Relaxed structures: Fm-3m Pd(100) on P-31m Ta2N(0001)

10 cells of Pd(100) on 3 of Ta2N(0001), with [01-1] along [11-20]; the film is strained by −0.5% and −4.2% in the plane and +3.5% along its normal. The learned potential PET-MAD placed the film on the substrate, for up to three pairs of terminations. DFT then relaxed up to 6 Å on each side of the interface, with the rest of the substrate held and the rest of the film rigid, and the same atoms of each slab alone.

The interface (N27Pd60Ta54), relaxed in r2SCAN+rVV10:
141
Lattice="5.2791 0 0 -2.6396 13.7156 0 0 0 38.4" pbc="T T F"
N 2.641 1.526 6.521
N 0.004 3.047 6.518
N 0.001 6.098 6.521
N 2.643 7.619 6.518
N 2.641 10.67 6.521
N 0.004 12.19 6.518
Ta 1.799 0.001 7.467
Ta 4.38 1.562 7.468
Ta 1.743 3.018 7.466
Ta -0.84 4.573 7.467
Ta 1.741 6.134 7.468
Ta -0.897 7.59 7.466
Ta 1.799 9.145 7.467
Ta -0.899 10.706 7.468
Ta 1.743 12.162 7.466
N 0.003 0.003 8.699
N 2.642 4.575 8.699
N 0.003 9.147 8.699
Ta 0.882 1.527 9.885
Ta 3.521 3.044 9.881
Ta 0.879 4.571 9.883
Ta 3.522 6.098 9.885
Ta 0.881 7.616 9.881
Ta 3.518 9.142 9.883
Ta 0.882 10.67 9.885
Ta -1.758 12.188 9.881
Ta 0.879 13.714 9.883
N 2.64 1.526 11.122
N 0 3.049 11.122
N 0.001 6.098 11.122
N 2.639 7.621 11.122
N 2.64 10.67 11.122
N 0 12.193 11.122
Ta 1.76 0 12.375
Ta 4.399 1.524 12.375
Ta 1.76 3.048 12.375
Ta -0.88 4.572 12.375
Ta 1.76 6.096 12.375
Ta -0.88 7.62 12.375
Ta 1.76 9.144 12.375
Ta -0.88 10.668 12.375
Ta 1.76 12.191 12.375
N 0 0 13.588
N 2.64 4.572 13.588
N 0 9.144 13.588
Ta 3.518 0.007 14.794
Ta 0.875 1.526 14.797
Ta 3.515 3.046 14.795
Ta 0.878 4.566 14.793
Ta 3.528 6.094 14.79
Ta 0.892 7.618 14.787
Ta -1.749 9.144 14.799
Ta 0.892 10.67 14.79
Ta -1.751 12.194 14.79
N 2.634 1.53 16.047
N -0.006 3.043 16.046
N -0.001 6.086 16.035
N 2.656 7.621 16.04
N 2.656 10.667 16.041
N 0 12.202 16.036
Ta 1.755 0.015 17.295
Ta 4.391 1.516 17.295
Ta 1.751 3.057 17.292
Ta 4.392 4.557 17.295
Ta 1.761 6.09 17.263
Ta -0.844 7.61 17.274
Ta 1.794 9.142 17.294
Ta -0.845 10.677 17.275
Ta 1.763 12.195 17.265
N 5.269 0.001 18.513
N 2.629 4.572 18.516
N 0.023 9.144 18.457
Ta 3.473 6.199 19.612
Ta -1.798 12.101 19.619
Ta 0.83 1.626 19.698
Ta 3.461 2.936 19.685
Ta 0.807 4.681 19.717
Ta 3.486 9.149 19.658
Ta 0.812 13.605 19.72
Ta 0.91 7.661 19.773
Ta 0.911 10.626 19.772
Pd 2.182 0.936 21.811
Pd 4.812 0.88 21.825
Pd -0.459 3.61 21.799
Pd 2.169 3.664 21.819
Pd -0.426 6.346 21.779
Pd 2.192 6.383 21.834
Pd -0.448 9.132 21.83
Pd 2.162 9.13 21.839
Pd -0.421 11.919 21.786
Pd 2.198 11.877 21.837
Pd 0.856 2.292 23.879
Pd 3.496 2.258 23.878
Pd 0.865 5.021 23.885
Pd 3.512 4.992 23.866
Pd 3.504 7.744 23.861
Pd 0.857 7.754 23.883
Pd -1.773 10.518 23.863
Pd 0.86 10.505 23.884
Pd 0.868 13.239 23.889
Pd -1.764 13.27 23.871
Pd 2.183 0.902 25.912
Pd 4.824 0.903 25.911
Pd -0.458 3.646 25.911
Pd 2.184 3.644 25.91
Pd -0.459 6.388 25.907
Pd 2.185 6.385 25.904
Pd -0.459 9.13 25.902
Pd 2.185 9.13 25.901
Pd -0.457 11.874 25.907
Pd 2.188 11.877 25.905
Pd 0.863 2.272 27.923
Pd 3.502 2.272 27.923
Pd 0.863 5.016 27.923
Pd 3.502 5.016 27.923
Pd 0.863 7.759 27.923
Pd 3.502 7.759 27.923
Pd -1.777 10.502 27.923
Pd 0.863 10.502 27.923
Pd -1.777 13.245 27.923
Pd 0.863 13.245 27.923
Pd 2.178 0.896 29.928
Pd 4.817 0.896 29.928
Pd -0.462 3.639 29.928
Pd 2.178 3.639 29.928
Pd -0.462 6.382 29.928
Pd 2.178 6.382 29.928
Pd -0.462 9.125 29.928
Pd 2.178 9.125 29.928
Pd -0.462 11.868 29.928
Pd 2.178 11.868 29.928
Pd 0.858 2.268 31.923
Pd 3.498 2.268 31.923
Pd 0.858 5.011 31.923
Pd 3.498 5.011 31.923
Pd 0.858 7.754 31.923
Pd 3.498 7.754 31.923
Pd -1.782 10.498 31.923
Pd 0.858 10.498 31.923
Pd -1.781 13.241 31.923
Pd 0.858 13.241 31.923

The strained slab of Fm-3m Pd(100) alone (Pd60), relaxed in r2SCAN+rVV10:
60
Lattice="5.2791 0 0 -2.6396 13.7156 0 0 0 23.04" pbc="T T F"
Pd 2.196 0.905 6.515
Pd 4.836 0.902 6.516
Pd -0.435 3.645 6.516
Pd 2.204 3.647 6.515
Pd -0.439 6.388 6.515
Pd 2.201 6.39 6.516
Pd -0.438 9.132 6.515
Pd 2.201 9.133 6.515
Pd -0.441 11.876 6.515
Pd 2.198 11.875 6.514
Pd 0.879 2.273 8.504
Pd 3.518 2.275 8.505
Pd 0.881 5.017 8.505
Pd 3.52 5.017 8.505
Pd 0.88 7.761 8.505
Pd 3.519 7.76 8.504
Pd -1.761 10.503 8.504
Pd 0.879 10.504 8.504
Pd -1.763 13.246 8.504
Pd 0.877 13.246 8.504
Pd 2.197 0.902 10.506
Pd 4.837 0.901 10.507
Pd -0.441 3.645 10.507
Pd 2.199 3.645 10.507
Pd -0.441 6.388 10.506
Pd 2.199 6.389 10.506
Pd -0.441 9.131 10.506
Pd 2.198 9.132 10.506
Pd -0.442 11.874 10.506
Pd 2.197 11.874 10.506
Pd 0.878 2.273 12.517
Pd 3.517 2.273 12.517
Pd 0.878 5.016 12.517
Pd 3.517 5.016 12.517
Pd 0.878 7.759 12.517
Pd 3.517 7.759 12.517
Pd -1.762 10.502 12.517
Pd 0.878 10.502 12.517
Pd -1.762 13.245 12.517
Pd 0.878 13.245 12.517
Pd 2.193 0.896 14.522
Pd 4.833 0.896 14.522
Pd -0.446 3.639 14.522
Pd 2.193 3.639 14.522
Pd -0.447 6.382 14.522
Pd 2.193 6.382 14.522
Pd -0.447 9.125 14.522
Pd 2.193 9.125 14.522
Pd -0.446 11.868 14.522
Pd 2.193 11.868 14.522
Pd 0.873 2.268 16.517
Pd 3.513 2.268 16.517
Pd 0.873 5.011 16.517
Pd 3.513 5.011 16.517
Pd 0.873 7.755 16.517
Pd 3.513 7.755 16.517
Pd -1.766 10.498 16.517
Pd 0.873 10.498 16.517
Pd -1.766 13.241 16.517
Pd 0.873 13.241 16.517
